Relaxed crystal structures

CsMnHP3O10 (C2), relaxed in r2SCAN:
{"group": "C2", "cell": {"a": 8.982, "b": 8.664, "c": 6.55, "beta": 113.36}, "sites": [["Cs", "2a", 0, 0, 0], ["Mn", "2b", 0, 0.6669, 0.5], ["H", "2b", 0, 0.251, 0.5], ["P", "2a", 0, 0.5674, 0], ["P", "4c", 0.1768, 0.3832, 0.3925], ["O", "4c", 0.0529, 0.2557, 0.3585], ["O", "4c", 0.0653, 0.6552, 0.8581], ["O", "4c", 0.1416, 0.4523, 0.149], ["O", "4c", 0.1492, 0.8306, 0.521], ["O", "4c", 0.1628, 0.5138, 0.5398]]}

CsMnP (P4/nmm), relaxed in r2SCAN:
{"group": "P4/nmm", "origin": 1, "cell": {"a": 4.175, "c": 12.954}, "sites": [["Mn", "2a", 0, 0, 0], ["P", "2c", 0, 0.5, 0.1009], ["Cs", "2c", 0, 0.5, 0.7494]]}

CsMn4P3 (P4/mmm), relaxed in r2SCAN:
{"group": "P4/mmm", "cell": {"a": 4.095, "c": 10.268}, "sites": [["Cs", "1a", 0, 0, 0], ["P", "1b", 0, 0, 0.5], ["P", "2h", 0.5, 0.5, 0.2338], ["Mn", "4i", 0, 0.5, 0.3575]]}

Cs2MnP2 (Ibam), relaxed in r2SCAN:
{"group": "Ibam", "cell": {"a": 7.572, "b": 14.193, "c": 6.302}, "sites": [["Mn", "4a", 0, 0, 0.25], ["P", "8j", 0.1533, 0.0858, 0], ["Cs", "8j", 0.1564, 0.3476, 0]]}

Cs3Mn2P2H (I4/mmm), relaxed in r2SCAN:
{"group": "I4/mmm", "cell": {"a": 4.285, "c": 25.64}, "sites": [["Mn", "4d", 0, 0.5, 0.25], ["P", "4e", 0, 0, 0.1998], ["Cs", "4e", 0, 0, 0.3702], ["Cs", "2a", 0, 0, 0], ["H", "2b", 0, 0, 0.5]]}
